Relaxed structures from a DFT study of an adlayer of N(CH3)3 on Co(0001)

They can include metastable forms and reference structures, such as a clean host or a free molecule. Learned potentials proposed many of the starting structures, and made any amorphous part.

A slab (C9Co64H27N3, net moment 103.7 μB), relaxed in rev-vdW-DF2 with the first 32 atoms held:
103
Lattice="9.913 0 0 -4.9565 8.5849 0 0 0 22.5" pbc="T T F"
Co 0 1.431 6
Co 2.478 1.431 6
Co 4.957 1.431 6
Co 7.435 1.431 6
Co -1.239 3.577 6
Co 1.239 3.577 6
Co 3.717 3.577 6
Co 6.196 3.577 6
Co -2.478 5.723 6
Co 0 5.723 6
Co 2.478 5.723 6
Co 4.957 5.723 6
Co -3.717 7.87 6
Co -1.239 7.87 6
Co 1.239 7.87 6
Co 3.717 7.87 6
Co 1.239 0.715 8.001
Co 3.717 0.715 8.001
Co 6.196 0.715 8.001
Co 8.674 0.715 8.001
Co 0 2.862 8.001
Co 2.478 2.862 8.001
Co 4.957 2.862 8.001
Co 7.435 2.862 8.001
Co -1.239 5.008 8.001
Co 1.239 5.008 8.001
Co 3.717 5.008 8.001
Co 6.196 5.008 8.001
Co -2.478 7.154 8.001
Co 0 7.154 8.001
Co 2.478 7.154 8.001
Co 4.957 7.154 8.001
Co 4.965 1.423 10.021
Co 7.444 1.423 10.02
Co -1.232 3.573 10.019
Co 1.249 3.575 10.02
Co 3.729 3.574 10.022
Co 0.007 5.721 10.029
Co 2.492 5.723 10.028
Co -1.231 7.858 10.029
Co 1.248 7.86 10.036
Co 3.727 7.857 10.03
Co 0.027 1.414 10.063
Co 2.469 1.413 10.063
Co 6.204 3.593 10.06
Co -2.495 5.709 10.067
Co 4.993 5.71 10.068
Co -3.708 7.893 10.069
Co 4.946 2.834 11.946
Co 7.459 2.831 11.943
Co -0.006 2.888 11.943
Co 2.496 2.883 11.946
Co 3.736 0.7 11.962
Co 6.2 0.702 11.964
Co 8.665 0.705 11.961
Co -1.219 5.009 11.961
Co 1.247 5.016 11.963
Co 3.712 5.012 11.961
Co 2.486 7.148 11.978
Co -2.472 7.153 11.968
Co 0.005 7.15 11.978
Co 4.962 7.154 11.97
Co 1.239 0.761 12.19
Co 6.206 4.962 12.186
N 1.21 1.106 14.482
H 6.68 2.554 14.473
H 2.479 2.803 14.467
H 4.937 2.934 14.457
H 0.735 3.172 14.473
N 6.218 4.622 14.473
H 9.047 1.444 14.61
H -1.621 4.269 14.63
H 3.233 0.539 14.7
H 4.197 5.209 14.666
H -2.08 5.979 14.72
H 1.29 5.932 14.768
H 5.372 6.533 14.756
H -2.892 7.789 14.781
H 1.257 8.338 14.788
H 4.551 8.321 14.751
C 1.503 2.494 14.877
C 5.914 3.236 14.871
C -0.115 0.756 15.03
C -2.372 4.968 15.029
C 2.243 0.242 15.077
C 5.185 5.496 15.053
C 1.512 5.93 15.849
C 1.469 8.323 15.871
H 1.526 2.581 15.984
H 5.882 3.151 15.979
H 7.001 0.64 16.128
H -0.111 0.845 16.137
H -2.386 4.904 16.138
H 2.124 5.045 16.079
H 2.229 0.321 16.185
H 5.185 5.423 16.162
N 2.238 7.136 16.207
H 0.546 5.835 16.404
H 0.496 8.367 16.42
C 2.616 7.129 17.609
H 3.231 6.242 17.827
H 3.207 8.027 17.843
H 1.732 7.111 18.291

A slab (C9Co64H27N3, net moment 103.7 μB), relaxed in rev-vdW-DF2 with the first 32 atoms held:
103
Lattice="9.913 0 0 -4.9565 8.5849 0 0 0 22.5" pbc="T T F"
Co 0 1.431 6
Co 2.478 1.431 6
Co 4.957 1.431 6
Co 7.435 1.431 6
Co -1.239 3.577 6
Co 1.239 3.577 6
Co 3.717 3.577 6
Co 6.196 3.577 6
Co -2.478 5.723 6
Co 0 5.723 6
Co 2.478 5.723 6
Co 4.957 5.723 6
Co -3.717 7.87 6
Co -1.239 7.87 6
Co 1.239 7.87 6
Co 3.717 7.87 6
Co 1.239 0.715 8.001
Co 3.717 0.715 8.001
Co 6.196 0.715 8.001
Co 8.674 0.715 8.001
Co 0 2.862 8.001
Co 2.478 2.862 8.001
Co 4.957 2.862 8.001
Co 7.435 2.862 8.001
Co -1.239 5.008 8.001
Co 1.239 5.008 8.001
Co 3.717 5.008 8.001
Co 6.196 5.008 8.001
Co -2.478 7.154 8.001
Co 0 7.154 8.001
Co 2.478 7.154 8.001
Co 4.957 7.154 8.001
Co 4.968 1.427 10.019
Co 7.45 1.429 10.03
Co -1.232 3.566 10.028
Co 1.248 3.569 10.022
Co 3.728 3.573 10.021
Co 6.208 3.574 10.036
Co -2.474 5.718 10.028
Co 0.007 5.716 10.02
Co 4.97 5.722 10.029
Co -1.232 7.866 10.019
Co 0.03 1.406 10.068
Co 2.469 1.415 10.059
Co 2.489 5.741 10.063
Co 3.701 7.85 10.068
Co -3.714 7.891 10.066
Co 1.267 7.854 10.063
Co 3.756 0.709 11.942
Co 2.497 2.884 11.945
Co 1.229 4.982 11.945
Co -0.026 7.147 11.942
Co 6.2 0.729 11.96
Co 8.677 0.711 11.969
Co -0.006 2.864 11.961
Co 4.97 2.865 11.963
Co 7.443 2.858 11.978
Co -1.243 4.997 11.963
Co 3.739 5 11.961
Co 6.201 5.006 11.977
Co -2.469 7.136 11.961
Co 4.96 7.149 11.968
Co 1.284 0.729 12.186
Co 2.439 7.132 12.191
N 1.586 0.883 14.471
H 3.606 1.521 14.47
H 2.403 2.837 14.459
H 1.289 5.04 14.465
H 0.098 6.368 14.469
N 2.126 6.987 14.479
H 5.754 0.032 14.609
H -2.026 7.85 14.626
H 7.462 0.486 14.748
H 0.064 2.337 14.668
H 3.625 5.515 14.698
H -3.736 7.389 14.714
H 9.421 0.657 14.753
H 5.775 3.358 14.784
H -2.034 4.524 14.764
H 4.202 7.193 14.779
C 2.632 1.84 14.871
C 1.069 6.041 14.873
C -3.008 8.149 15.025
C 1.768 8.31 15.028
C 0.311 1.337 15.052
C 3.389 6.522 15.075
C -1.915 4.322 15.842
C 5.9 3.17 15.864
H 2.691 1.908 15.978
H 1.004 5.978 15.981
H 5.404 2.219 16.113
H -0.841 4.227 16.064
H -2.959 8.191 16.133
H 1.693 8.261 16.135
H 0.374 1.37 16.161
N 7.313 3.089 16.191
H 3.313 6.495 16.183
H 5.381 3.986 16.425
H -2.308 5.201 16.41
C 7.515 2.749 17.589
H 7.03 1.788 17.815
H -1.322 2.654 17.799
H 7.096 3.519 18.28

A slab (C9Co64H27N3, net moment 103.7 μB), relaxed in rev-vdW-DF2 with the first 32 atoms held:
103
Lattice="9.913 0 0 -4.9565 8.5849 0 0 0 22.5" pbc="T T F"
Co 0 1.431 6
Co 2.478 1.431 6
Co 4.957 1.431 6
Co 7.435 1.431 6
Co -1.239 3.577 6
Co 1.239 3.577 6
Co 3.717 3.577 6
Co 6.196 3.577 6
Co -2.478 5.723 6
Co 0 5.723 6
Co 2.478 5.723 6
Co 4.957 5.723 6
Co -3.717 7.87 6
Co -1.239 7.87 6
Co 1.239 7.87 6
Co 3.717 7.87 6
Co 1.239 0.715 8.001
Co 3.717 0.715 8.001
Co 6.196 0.715 8.001
Co 8.674 0.715 8.001
Co 0 2.862 8.001
Co 2.478 2.862 8.001
Co 4.957 2.862 8.001
Co 7.435 2.862 8.001
Co -1.239 5.008 8.001
Co 1.239 5.008 8.001
Co 3.717 5.008 8.001
Co 6.196 5.008 8.001
Co -2.478 7.154 8.001
Co 0 7.154 8.001
Co 2.478 7.154 8.001
Co 4.957 7.154 8.001
Co 0.009 1.421 10.028
Co 2.483 1.427 10.036
Co 4.962 1.427 10.022
Co 7.442 1.422 10.021
Co -1.228 3.569 10.02
Co 1.251 3.573 10.029
Co 3.72 3.576 10.029
Co 0.011 5.72 10.018
Co -3.716 7.866 10.03
Co -1.234 7.867 10.02
Co 6.203 3.595 10.063
Co -2.49 5.708 10.061
Co 2.493 5.746 10.068
Co 4.989 5.704 10.071
Co 3.704 7.844 10.067
Co 1.265 7.855 10.061
Co 6.186 0.74 11.947
Co 7.457 2.836 11.947
Co -1.203 5 11.941
Co -0.027 7.149 11.941
Co 1.241 0.712 11.976
Co 3.715 0.718 11.966
Co 8.689 0.717 11.961
Co 0.015 2.851 11.965
Co 2.483 2.859 11.976
Co 4.946 2.855 11.96
Co 1.241 4.991 11.961
Co 3.723 5.002 11.97
Co -2.474 7.166 11.959
Co 4.962 7.152 11.97
Co 6.243 4.987 12.191
Co 2.441 7.169 12.191
H 6.27 0.702 14.459
H 7.389 2.904 14.474
H -1.339 4.236 14.478
N 6.545 4.848 14.477
N 2.125 7.331 14.481
H 0.106 7.974 14.469
H 0.776 5.716 14.634
H -2.043 6.481 14.613
H 8.608 0.196 14.68
H 5.054 3.368 14.701
H 2.484 5.252 14.729
H -3.755 6.931 14.731
H 2.861 1.201 14.785
H 0.758 2.372 14.766
H 4.466 5.043 14.757
H 4.2 7.099 14.776
C 7.604 3.906 14.88
C 1.08 8.291 14.873
C 1.757 6.014 15.036
C -3.018 6.174 15.023
C 5.28 4.381 15.069
C 3.398 7.783 15.067
C 0.647 2.18 15.847
C 2.742 1.023 15.867
H 7.664 3.849 15.988
H 1.016 8.363 15.98
H 3.237 0.074 16.122
H -0.426 2.09 16.078
H -2.956 6.131 16.131
H 1.705 6.058 16.144
N 1.33 0.949 16.203
H 5.346 4.368 16.177
H 3.329 7.821 16.175
H 3.266 1.844 16.417
H 1.046 3.064 16.404
C 1.136 0.622 17.605
H 0.061 0.531 17.823
H -3.336 8.247 17.838
H 1.561 1.397 18.287
